Relaxed crystal structures

Li5CuO3 (Cmme), relaxed in r2SCAN:
{"group": "Cmme", "cell": {"a": 4.854, "b": 13.983, "c": 4.66}, "sites": [["Cu", "4c", 0, 0, 0], ["Li", "4b", 0.25, 0, 0.5], ["Li", "8j", 0.25, 0.1669, 0], ["Li", "8k", 0.25, 0.1701, 0.5], ["O", "8m", 0, 0.0935, 0.2799], ["O", "4g", 0, 0.25, 0.7555]]}

Li12O5(O2) (Pmmm), relaxed in r2SCAN:
{"group": "Pmmm", "cell": {"a": 3.187, "b": 4.74, "c": 10.415}, "sites": [["O", "2q", 0, 0, 0.0703], ["O", "2t", 0.5, 0.5, 0.1849], ["O", "2q", 0, 0, 0.3459], ["O", "1h", 0.5, 0.5, 0.5], ["Li", "2o", 0.5, 0.2422, 0], ["Li", "4u", 0, 0.2684, 0.1938], ["Li", "4v", 0.5, 0.2463, 0.3443], ["Li", "2n", 0, 0.2499, 0.5]]}

Li12C2O5 (Pmmm), relaxed in r2SCAN:
{"group": "Pmmm", "cell": {"a": 3.288, "b": 4.732, "c": 10.74}, "sites": [["C", "2q", 0, 0, 0.0575], ["O", "2t", 0.5, 0.5, 0.1932], ["O", "2q", 0, 0, 0.353], ["O", "1h", 0.5, 0.5, 0.5], ["Li", "2o", 0.5, 0.2695, 0], ["Li", "4u", 0, 0.262, 0.2056], ["Li", "4v", 0.5, 0.2463, 0.3502], ["Li", "2n", 0, 0.2492, 0.5]]}

Li12O5N2 (Pmmm), relaxed in r2SCAN:
{"group": "Pmmm", "cell": {"a": 3.21, "b": 4.739, "c": 10.54}, "sites": [["N", "2q", 0, 0, 0.0603], ["O", "2t", 0.5, 0.5, 0.1868], ["O", "2q", 0, 0, 0.3487], ["O", "1h", 0.5, 0.5, 0.5], ["Li", "2o", 0.5, 0.2573, 0], ["Li", "4u", 0, 0.2627, 0.1976], ["Li", "4v", 0.5, 0.2461, 0.3464], ["Li", "2n", 0, 0.2496, 0.5]]}

Li5CuO3 (C2/m), relaxed in r2SCAN:
{"group": "C2/m", "cell": {"a": 10.394, "b": 4.859, "c": 6.604, "beta": 108.38}, "sites": [["Cu", "2a", 0, 0, 0], ["Cu", "2b", 0, 0.5, 0], ["Li", "8j", 0.1626, 0.2466, 0.8318], ["Li", "8j", 0.1683, 0.2511, 0.3339], ["Li", "4h", 0, 0.2418, 0.5], ["O", "4i", 0.1875, 0, 0.095], ["O", "4i", 0.5032, 0, 0.2801], ["O", "4i", 0.8335, 0, 0.4166]]}

Li5CuO3 (Immm), relaxed in r2SCAN:
{"group": "Immm", "cell": {"a": 3.468, "b": 5.029, "c": 9.723}, "sites": [["Li", "2a", 0, 0, 0], ["Li", "8l", 0, 0.2536, 0.3412], ["Cu", "2d", 0.5, 0, 0.5], ["O", "2b", 0, 0.5, 0.5], ["O", "4j", 0.5, 0, 0.3137]]}

NaLi5O3 (Imm2), relaxed in r2SCAN:
{"group": "Imm2", "cell": {"a": 3.311, "b": 10.389, "c": 4.802}, "sites": [["Na", "2a", 0, 0, 0], ["Li", "2a", 0, 0, 0.4974], ["Li", "4d", 0, 0.3144, 0.5355], ["Li", "4d", 0, 0.3379, 0.0197], ["O", "2b", 0, 0.5, 0.2031], ["O", "4d", 0, 0.1777, 0.2711]]}
